Relaxed point defects in PdSe2 (C2/c)

Each is one defect in a periodic cell, named by the atoms that it adds and removes. Nearby atoms may have rearranged, and its site needn't be the most stable one. Unless it was free, the lattice is the bulk crystal's, which may come from another functional.

One interstitial H atom (HPd16Se32, charge +1), relaxed in HSE06:
49
Lattice="3.8408 -8.3652 -5.5055 -3.8408 -8.3652 5.5055 -10.9517 0 0.003" pbc="T T T"
Se -4.55 -11.074 -3.07
Se 0.933 -9.034 -3.072
Se -4.557 -6.935 -3.083
Pd -0.836 -11.518 -2.784
Pd -6.326 -9.394 -2.776
Pd -0.853 -7.352 -2.758
Pd -6.3 -5.227 -2.759
Se -8.088 -11.898 -2.462
Se -2.583 -9.803 -2.451
Se -8.091 -7.705 -2.457
H 0.418 -6.037 -2.54
Se -2.618 -5.632 -2.454
Se -0.977 -11.912 -0.358
Se -0.992 -16.073 -0.332
Se -6.47 -13.992 -0.34
Se -6.5 -9.78 -0.346
Se -0.99 -7.717 -0.311
Se -6.46 -5.638 -0.325
Se -1.01 -3.522 -0.327
Se -6.456 -1.44 -0.321
Pd -2.761 -13.607 -0.059
Pd -8.247 -15.688 -0.023
Pd -8.249 -11.501 -0.027
Pd -2.775 -9.395 -0.011
Pd -8.249 -7.327 -0.014
Pd -2.77 -5.233 -0.015
Pd -8.232 -3.123 0.011
Pd -2.763 -1.042 -0.012
Se -4.536 -15.3 0.284
Se -10.005 -13.212 0.304
Se -4.581 -11.054 0.306
Se -10.017 -9.034 0.306
Se -4.536 -6.936 0.307
Se -10.016 -4.816 0.306
Se -4.526 -2.75 0.297
Se -10.017 -0.651 0.299
Se -2.904 -13.029 2.328
Se -8.387 -11.12 2.418
Se -2.926 -9.009 2.428
Se -8.415 -6.936 2.424
Se -2.914 -4.845 2.424
Pd -4.726 -11.452 2.749
Pd -10.17 -9.449 2.743
Pd -4.691 -7.32 2.739
Pd -10.163 -5.224 2.736
Se -6.477 -9.777 3.05
Se -11.921 -7.731 3.048
Se -6.462 -5.634 3.031
Se -11.828 -11.846 3.099

One interstitial H atom (HPd16Se32, charge -1), loosely relaxed in HSE06:
49
Lattice="3.8408 -8.3652 -5.5055 -3.8408 -8.3652 5.5055 -10.9517 0 0.003" pbc="T T T"
Se -4.508 -11.095 -3.034
Se 0.954 -8.972 -3.025
Se -4.537 -6.928 -3.044
Se 0.945 -4.789 -3.028
Pd -0.812 -11.464 -2.735
Pd -6.288 -9.395 -2.745
Pd -0.818 -7.293 -2.712
Pd -6.288 -5.212 -2.725
Se -7.994 -11.926 -2.46
Se -2.581 -9.774 -2.415
Se -8.043 -7.684 -2.413
Se -2.606 -5.619 -2.44
Se -0.96 -3.644 -0.363
Se -0.94 -16.002 -0.3
Se -6.453 -13.98 -0.291
Se -0.964 -11.865 -0.305
Se -6.458 -9.748 -0.315
Se -0.966 -7.69 -0.285
Se -6.431 -5.642 -0.286
Se -6.472 -1.374 -0.301
Pd -8.216 -15.677 0.017
Pd -2.729 -13.561 0.03
Pd -8.19 -11.483 -0.001
Pd -2.727 -9.391 0.028
Pd -8.216 -7.317 0.044
Pd -2.772 -5.231 0.005
Pd -8.146 -3.142 0.046
Pd -2.76 -0.922 0.019
Se -9.963 -13.176 0.345
Se -4.498 -11.073 0.339
Se -9.971 -9.022 0.338
Se -4.469 -6.961 0.336
Se -4.504 -2.661 0.338
H -1.69 -2.389 0.254
Se -9.97 -0.655 0.329
Se -4.487 -15.272 0.365
Se -9.658 -5.012 0.373
Se -2.882 -4.802 2.448
Se -8.36 -11.065 2.45
Se -2.879 -9.006 2.476
Se -8.296 -6.988 2.53
Pd -4.691 -11.444 2.766
Pd -10.141 -9.382 2.77
Pd -4.624 -7.295 2.772
Pd -10.025 -5.293 2.778
Se -11.891 -11.873 3.096
Se -6.434 -9.729 3.057
Se -11.898 -7.684 3.075
Se -6.397 -5.611 3.095
